Relaxed structures from a DFT study of a Ga dangling bond (backed by three N) near the interface of Si3N4 on the polar faces of GaN

They can include metastable forms and reference structures, such as a clean host or a free molecule. Learned potentials proposed many of the starting structures, and made any amorphous part.

A periodic cell (Ga150H41N292Si100, charge -1), relaxed in HSE06:
583
Lattice="11.0371 11.4701 0 -11.9201 11.4701 0 -0.2932 -0.2245 23.9293" pbc="T T T"
H -4.231 10.3 0.023
H 7.25 10.299 0.022
N -1.758 12.702 0.446
N 9.721 12.701 0.442
N 0.031 6.63 0.536
N -0.411 18.1 0.538
N -2.294 4.405 0.681
N -2.736 15.876 0.683
N 0.764 3.567 0.83
N 2.168 8.858 0.838
N -0.939 9.637 0.791
N -7.173 11.088 0.775
N 4.305 11.088 0.775
N -4.925 13.435 0.815
N 6.554 13.435 0.813
N -8.08 14.185 0.834
N 3.398 14.184 0.837
N 0.322 15.037 0.834
N -5.787 16.451 0.76
N 5.692 16.451 0.761
N 1.726 20.328 0.837
N -1.38 21.107 0.79
N 3.058 5.778 0.88
N -3.172 7.358 0.928
N -6.212 8.079 0.9
N 5.267 8.079 0.9
N -10.233 11.902 0.855
N 1.246 11.903 0.861
N 2.616 17.247 0.883
N -3.613 18.829 0.929
N -4.06 10.402 1.011
N 7.419 10.402 1.01
Ga -2.246 10.972 1.322
Ga 9.233 10.973 1.321
Ga -3.18 13.97 1.255
Ga 8.299 13.969 1.253
Ga 0.405 1.681 1.36
Ga -0.526 4.875 1.413
Ga 4.754 6.262 1.418
Ga 1.782 7.03 1.367
Ga -1.342 7.84 1.352
Ga 0.842 10.183 1.397
Ga -0.037 13.152 1.362
Ga -6.228 14.644 1.409
Ga 5.252 14.643 1.41
Ga -0.968 16.346 1.415
Ga 4.313 17.731 1.418
Ga 1.34 18.501 1.368
Ga -1.784 19.312 1.353
Ga 0.4 21.654 1.396
Ga 2.584 4.084 1.464
Ga -3.631 5.562 1.456
Ga -7.561 9.339 1.496
Ga 3.918 9.338 1.496
Ga -5.39 11.741 1.45
Ga 6.09 11.741 1.45
Ga -8.544 12.372 1.453
Ga 2.936 12.372 1.455
Ga 2.142 15.554 1.467
Ga -4.074 17.033 1.457
Ga -4.478 8.615 1.564
Ga 7.001 8.616 1.565
N 0.356 1.744 3.334
N -0.51 4.834 3.333
N -1.372 7.847 3.313
N -2.258 10.939 3.3
N 9.221 10.94 3.298
N -0.086 13.214 3.339
N -3.121 13.977 3.271
N 8.358 13.976 3.268
N -0.952 16.304 3.336
N -1.813 19.318 3.314
N 2.571 4.002 3.405
N -3.603 5.551 3.376
N 4.817 6.318 3.386
N 1.692 7.091 3.351
N -7.568 9.365 3.413
N 3.911 9.365 3.414
N 0.815 10.123 3.368
N -5.386 11.666 3.402
N 6.093 11.666 3.402
N -8.443 12.419 3.402
N 3.036 12.419 3.405
N -6.265 14.733 3.368
N 5.214 14.732 3.369
N 2.129 15.471 3.409
N -4.044 17.021 3.378
N 4.376 17.788 3.387
N 1.25 18.561 3.353
N 0.374 21.594 3.365
N -4.475 8.613 3.466
N 7.004 8.614 3.466
Ga 0.804 3.51 3.999
Ga -2.266 4.269 3.982
Ga 3.025 5.806 3.982
Ga -0.051 6.6 4.018
Ga -3.126 7.334 4.02
Ga 2.123 8.861 4.026
Ga -0.948 9.646 3.981
Ga -4.023 10.428 4.011
Ga 7.459 10.429 4.013
Ga -10.237 11.924 3.989
Ga 1.243 11.923 3.988
Ga -1.828 12.708 3.995
Ga 9.653 12.709 3.995
Ga -4.908 13.467 3.959
Ga 6.574 13.467 3.96
Ga -8.019 14.205 4.029
Ga 3.462 14.205 4.031
Ga 0.362 14.981 4
Ga -2.708 15.74 3.983
Ga -5.817 16.501 4.023
Ga 5.663 16.501 4.023
Ga 2.583 17.278 3.983
Ga -0.493 18.073 4.019
Ga -3.567 18.806 4.021
Ga 1.681 20.334 4.027
Ga -1.388 21.119 3.982
Ga -6.249 8.084 4.062
Ga 5.231 8.084 4.062
Ga -7.135 11.159 4.06
Ga 4.347 11.158 4.06
N 0.81 3.511 5.949
N -2.263 4.275 5.929
N 3.023 5.806 5.945
N -0.95 9.647 5.938
N -4.911 13.458 5.929
N 6.569 13.457 5.929
N -2.704 15.746 5.933
N 2.581 17.276 5.948
N -1.39 21.119 5.937
N -1.383 1.225 5.952
N -5.362 5.033 5.963
N -0.065 6.583 5.961
N -3.134 7.343 5.959
N -6.251 8.096 5.994
N 5.23 8.096 5.994
N -9.347 8.876 5.972
N 2.132 8.874 5.972
N -4.023 10.414 5.961
N 7.457 10.415 5.961
N -7.135 11.16 6
N 4.346 11.159 6.001
N -10.231 11.929 5.956
N 1.248 11.928 5.961
N -1.826 12.694 5.957
N -8.016 14.213 5.975
N 3.463 14.213 5.979
N 0.369 14.982 5.954
N -5.803 16.503 5.962
N -0.506 18.053 5.964
N -3.575 18.815 5.959
Ga 0.382 1.733 6.634
Ga -2.71 2.493 6.591
Ga 2.576 4.023 6.604
Ga -0.497 4.786 6.596
Ga -3.591 5.551 6.569
Ga -6.693 6.299 6.603
Ga 4.784 6.3 6.603
Ga 1.713 7.082 6.598
Ga -1.374 7.875 6.606
Ga -4.473 8.624 6.581
Ga 7.007 8.628 6.583
Ga -7.584 9.372 6.618
Ga 3.897 9.371 6.617
Ga 0.81 10.15 6.622
Ga -10.668 10.157 6.629
Ga -2.262 10.911 6.613
Ga 9.22 10.916 6.62
Ga -5.361 11.68 6.603
Ga 6.123 11.68 6.605
Ga -8.476 12.437 6.628
Ga 3.008 12.435 6.624
Ga -0.06 13.202 6.624
Ga -3.157 13.964 6.587
Ga -6.247 14.714 6.595
Ga 5.236 14.713 6.596
Ga 2.138 15.495 6.601
Ga -0.939 16.26 6.594
Ga -4.035 17.025 6.567
Ga 1.272 18.558 6.598
Ga -1.815 19.351 6.606
N -2.716 2.5 8.536
N -0.488 4.791 8.537
N -3.599 5.566 8.503
N -6.69 6.289 8.548
N 4.789 6.29 8.547
N 1.717 7.087 8.537
N -4.482 8.627 8.522
N 6.999 8.631 8.525
N -3.16 13.968 8.538
N -6.25 14.709 8.544
N 5.228 14.707 8.544
N -0.927 16.261 8.544
N -4.038 17.037 8.502
N 1.277 18.56 8.538
N 0.394 1.73 8.589
N 2.581 4.019 8.552
N -1.37 7.904 8.552
N -7.586 9.358 8.555
N 3.894 9.357 8.554
N 0.817 10.147 8.591
N -10.661 10.154 8.592
N -2.262 10.909 8.571
N 9.22 10.913 8.572
N -5.37 11.665 8.562
N 6.11 11.666 8.563
N -8.473 12.44 8.576
N 3.007 12.436 8.578
N -0.051 13.198 8.595
N 2.138 15.49 8.558
N -1.81 19.374 8.552
Ga -2.269 4.298 9.135
Ga -0.055 6.593 9.145
Ga -3.143 7.353 9.126
Ga -6.245 8.083 9.145
Ga 5.238 8.082 9.146
Ga -2.714 15.772 9.13
Ga -0.494 18.074 9.143
Ga -3.583 18.828 9.125
Ga -1.375 1.236 9.229
Ga -5.348 5.017 9.161
Ga 3.012 5.794 9.206
Ga -9.349 8.867 9.23
Ga 2.135 8.856 9.224
Ga -4.035 10.397 9.19
Ga 7.454 10.404 9.2
Ga -7.164 11.145 9.18
Ga 4.325 11.141 9.181
Ga -1.833 12.698 9.195
Ga -4.928 13.45 9.191
Ga 6.562 13.45 9.196
Ga -8.025 14.222 9.219
Ga 3.46 14.221 9.217
Ga 0.394 14.985 9.241
Ga -5.792 16.489 9.159
Ga 2.572 17.272 9.203
Ga 0.834 3.507 9.272
Ga -0.932 9.676 9.286
Ga -10.219 11.925 9.319
Ga 1.268 11.911 9.281
Ga -1.371 21.155 9.289
N -3.136 7.377 11.039
N -3.574 18.845 11.04
N -1.422 1.247 11.143
N -2.28 4.342 11.057
N -5.338 4.984 11.111
N 3.015 5.808 11.148
N -0.065 6.643 11.062
N -6.232 8.044 11.081
N 5.251 8.046 11.081
N -7.185 11.089 11.115
N 4.284 11.09 11.115
N -1.855 12.713 11.134
N -2.719 15.808 11.054
N -5.773 16.455 11.107
N 2.564 17.27 11.148
N -0.5 18.101 11.062
N 0.837 3.559 11.22
N -9.332 8.826 11.184
N 2.147 8.832 11.18
N -4.042 10.389 11.157
N 7.435 10.392 11.168
N -4.923 13.43 11.158
N 6.547 13.434 11.159
N -8.016 14.231 11.175
N 3.453 14.226 11.171
N 0.388 14.998 11.236
N -0.925 9.743 11.319
N -10.173 11.885 11.273
N 1.277 11.895 11.258
N -1.363 21.204 11.312
Ga -0.503 4.854 11.65
Ga -2.687 2.555 11.702
Ga -3.602 5.617 11.717
Ga -6.68 6.248 11.709
Ga 4.8 6.248 11.708
Ga -1.388 7.894 11.735
Ga -4.481 8.584 11.709
Ga 7.003 8.59 11.708
Ga -7.55 9.28 11.749
Ga 3.934 9.278 11.747
Ga -5.436 11.621 11.714
Ga 6.044 11.629 11.721
Ga -3.146 14.033 11.699
Ga -0.958 16.336 11.654
Ga -4.047 17.093 11.715
Ga -1.826 19.371 11.733
Ga 1.674 7.045 11.814
Ga -8.428 12.437 11.848
Ga -0.086 13.181 11.843
Ga -6.252 14.69 11.779
Ga 5.227 14.684 11.774
Ga 1.233 18.524 11.819
Ga 2.58 4.045 11.921
Ga -2.349 11 11.865
Ga 9.15 11.022 11.863
Ga 3.051 12.429 11.859
Ga 2.165 15.521 11.923
Ga -10.548 10.127 12.007
Ga 0.929 10.102 12.004
Ga 0.357 1.693 12.22
H 3.284 12.578 13.444
H -0.225 12.988 13.387
N -5.813 11.438 13.542
H -8.021 12.625 13.46
N -2.583 2.957 13.56
N -0.689 5.193 13.589
N -3.398 5.775 13.635
N -6.465 6.085 13.607
N 5.018 6.089 13.604
N -1.486 7.813 13.633
N -4.499 8.271 13.599
N 6.98 8.269 13.599
N 5.658 11.479 13.555
N -2.971 14.418 13.55
N -1.123 16.663 13.588
N -3.835 17.239 13.631
N -1.928 19.278 13.632
N 1.393 7.128 13.739
N -7.422 8.662 13.745
N 4.054 8.669 13.744
N 0.956 18.592 13.745
N 2.948 4.275 13.801
N 2.504 15.739 13.804
N -2.9 11.468 13.94
N 8.567 11.467 13.949
N -6.344 14.603 13.861
N 5.129 14.592 13.876
H -0.024 4.526 14.004
N -9.904 9.803 13.965
N 1.563 9.811 13.962
H -0.458 16 14.01
Si -2.333 4.569 14.081
H -7.212 9.597 14.124
H 4.261 9.603 14.127
H -5.378 14.842 14.102
H 6.103 14.84 14.086
Si -2.766 16.038 14.077
Si -3.522 18.879 14.15
Si -3.081 7.41 14.151
Si -5.986 7.595 14.196
Si 5.492 7.597 14.194
Si -0.226 6.825 14.262
Si -0.664 18.3 14.264
H 0.441 2.663 14.399
Si -7.371 16.106 14.354
Si 4.109 16.104 14.361
Si 2.377 8.331 14.479
H -2.162 10.975 14.487
H 9.315 10.977 14.485
Si -6.374 12.778 14.532
H 0.008 14.121 14.464
Si 1.94 19.8 14.484
Si -4.527 11.18 14.622
Si 6.952 11.177 14.629
Si 5.166 12.803 14.589
Si -3.1 13.184 14.712
Si 8.392 13.181 14.711
N 0.551 3.373 15.153
Si -10.584 10.592 15.247
N 0.11 14.86 15.162
Si 2.169 3.891 15.262
Si 0.895 10.593 15.256
N -4.688 12.841 15.26
N 6.81 12.838 15.299
Si 1.732 15.374 15.274
N -10.394 12.262 15.52
N 1.076 12.27 15.514
N -2.268 4.326 15.748
N -0.807 10.642 15.681
N -2.717 15.792 15.744
N -1.248 22.111 15.674
N -8.553 14.198 15.844
N -1.39 1.831 15.916
N -5.786 7.639 15.908
N 5.688 7.638 15.906
N -3.012 7.852 15.859
N -4.89 10.17 15.93
N 6.578 10.165 15.93
N -7.272 11.913 15.899
N 4.211 11.93 15.908
N -1.829 13.301 15.909
N 2.921 14.205 15.852
N -3.457 19.319 15.859
N -0.391 6.78 16.015
N -0.837 18.248 16.015
N -7.218 16.29 16.088
N 4.255 16.294 16.093
Si -0.861 3.451 16.162
N -8.673 8.029 16.175
N 2.8 8.037 16.171
Si -1.311 14.923 16.171
Si -0.099 0.803 16.261
Si -0.547 12.27 16.28
Si -8.899 12.636 16.283
Si 2.577 12.643 16.283
H -2.412 5.116 16.36
N 1.946 5.239 16.402
Si -4.443 8.583 16.436
Si 7.031 8.58 16.436
H -2.876 16.579 16.355
N 1.502 16.715 16.408
Si -1.673 7.576 16.896
Si -7.102 7.922 16.903
Si 4.371 7.92 16.899
N -10.195 10.013 16.892
N 1.287 10.025 16.898
Si -6.211 10.859 16.912
Si 5.266 10.859 16.918
Si -2.118 19.049 16.897
H -5.528 13.491 17.045
Si -7.389 14.798 16.976
Si 4.086 14.803 16.986
Si 0.49 5.739 17.149
H 5.962 13.51 17.062
Si 3.442 5.38 17.199
Si 2.998 16.858 17.206
Si 0.045 17.214 17.154
Si -0.365 10.194 17.299
Si -0.807 21.667 17.292
N -7.234 9.569 17.526
N 4.242 9.569 17.526
N -0.413 4.205 17.61
Si -8.97 9.156 17.593
Si 2.508 9.157 17.596
N -0.858 15.677 17.614
N -6.238 13.806 17.71
N 5.24 13.816 17.72
H -4.671 6.048 17.845
H -5.112 17.518 17.845
N -1.176 8.908 17.938
N -9.327 12.816 17.931
N 2.145 12.821 17.93
N -1.619 20.381 17.934
N -0.146 0.312 17.996
N -0.589 11.781 18.004
N -2.08 6.428 18.09
N 4.057 6.689 18.098
N -2.521 17.899 18.091
N 3.62 18.161 18.104
N 3.503 3.993 18.202
N -4.395 8.762 18.152
N 7.082 8.762 18.152
N -5.076 11.582 18.172
N 6.4 11.582 18.175
N 3.055 15.468 18.208
H -9.899 12.087 18.326
H 1.597 12.082 18.339
N 0.602 6.738 18.585
H 8.315 13.605 18.642
N 0.16 18.211 18.587
H -3.18 13.609 18.677
Si -3.549 5.988 18.797
Si -3.991 17.459 18.798
Si -4.113 10.354 18.875
Si 7.367 10.355 18.875
Si -9.244 14.191 18.938
Si 2.231 14.194 18.942
Si -1.416 3.884 19.045
N -1.831 2.203 19.122
Si -6.017 12.741 19.145
Si 5.461 12.741 19.15
N -2.272 13.674 19.125
Si -1.859 15.356 19.051
N -3.124 4.422 19.338
N -9.368 8.839 19.333
N 2.107 8.84 19.332
N -3.565 15.894 19.34
Si -1.111 0.68 19.412
Si -0.911 6.507 19.372
Si -1.557 12.15 19.42
Si -1.354 17.98 19.375
N -2.503 10.667 19.499
N 8.977 10.668 19.496
Si -1.371 9.291 19.636
Si -1.811 20.764 19.632
Si -4.976 8.119 19.716
Si 6.501 8.119 19.715
Si 4.274 6.271 19.817
Si 3.834 17.742 19.822
Si 1.601 7.258 19.932
Si 1.161 18.731 19.934
N 1.304 3.025 19.965
N -6.939 11.398 19.953
N 4.537 11.398 19.953
N 0.858 14.496 19.969
N -0.549 4.971 20.074
N -8.105 13.757 20.124
N 3.371 13.758 20.126
N -0.99 16.444 20.076
N -3.98 6.854 20.248
N -6.493 16.369 20.177
N 4.985 16.368 20.179
N -4.423 18.326 20.249
N 2.563 5.855 20.268
N -1.581 7.768 20.317
N -6.582 7.919 20.269
N 4.894 7.92 20.265
N -4.838 9.748 20.315
N 6.639 9.748 20.314
N 2.121 17.326 20.271
N -2.025 19.242 20.317
Si -4.368 4.04 20.435
N -5.523 13.947 20.357
N 5.954 13.945 20.362
Si -4.811 15.512 20.435
N -9.779 11.784 20.507
N 1.698 11.784 20.506
Si 1.125 4.652 20.608
N -0.027 9.886 20.585
Si -9.758 10.058 20.571
Si 1.719 10.057 20.573
Si 0.683 16.124 20.611
N -0.467 21.355 20.583
Si -6.694 9.736 20.798
Si 4.783 9.735 20.797
Si -8.145 12.195 20.799
Si 3.331 12.196 20.801
Si -7.023 14.829 20.754
Si 4.455 14.828 20.757
Si 1.133 1.597 21.05
N -0.487 0.932 21.134
H -0.384 10.699 21.1
N -0.929 12.4 21.139
Si 0.69 13.067 21.053
H -0.824 22.169 21.097
Si -2.786 7.366 21.466
N 0.696 7.356 21.546
H 0.15 8.215 21.495
Si -3.229 18.839 21.467
N 0.253 18.828 21.548
H -0.292 19.687 21.496
N -8.335 9.883 21.666
N 3.142 9.883 21.666
Si -4.215 10.086 21.912
Si 7.263 10.087 21.912
N -4.114 4.295 22.173
N -3.548 11.742 22.155
N 7.931 11.742 22.153
N -4.556 15.766 22.173
N 0.773 4.824 22.318
N -3.278 8.736 22.32
N 8.198 8.736 22.321
N 0.33 16.296 22.321
N -1.934 6.021 22.359
N -5.946 10.142 22.398
N 5.531 10.143 22.397
N -7.4 15.097 22.413
N 4.078 15.096 22.415
N -2.376 17.492 22.36
Si -1.669 1.252 22.502
N 1.677 2.298 22.535
N -1.356 3.027 22.523
H -4.35 12.283 22.494
H 7.13 12.284 22.493
N -7.844 12.402 22.474
N 3.632 12.402 22.476
Si -2.111 12.722 22.506
N 1.234 13.768 22.538
N -1.798 14.498 22.525
H -5.987 6.111 22.562
H 5.491 6.112 22.561
Si -0.168 6.229 22.64
Si -0.61 17.701 22.642
Si -2.508 4.39 22.836
Si -2.95 15.862 22.837
Si -6.133 16.185 22.938
Si 5.347 16.184 22.939
Si 0.38 3.348 23.039
Si -7.423 10.823 22.954
Si 4.055 10.823 22.954
Si -8.492 13.87 23.043
Si 2.987 13.87 23.045
Si -0.062 14.819 23.042
H 1.93 8.637 23.747
H -1.3 9.397 23.702
H 1.488 20.106 23.747
H -1.742 20.867 23.7
H -3.515 7.294 23.848
H -6.465 7.908 23.812
H 5.015 7.909 23.812
H -3.957 18.764 23.849
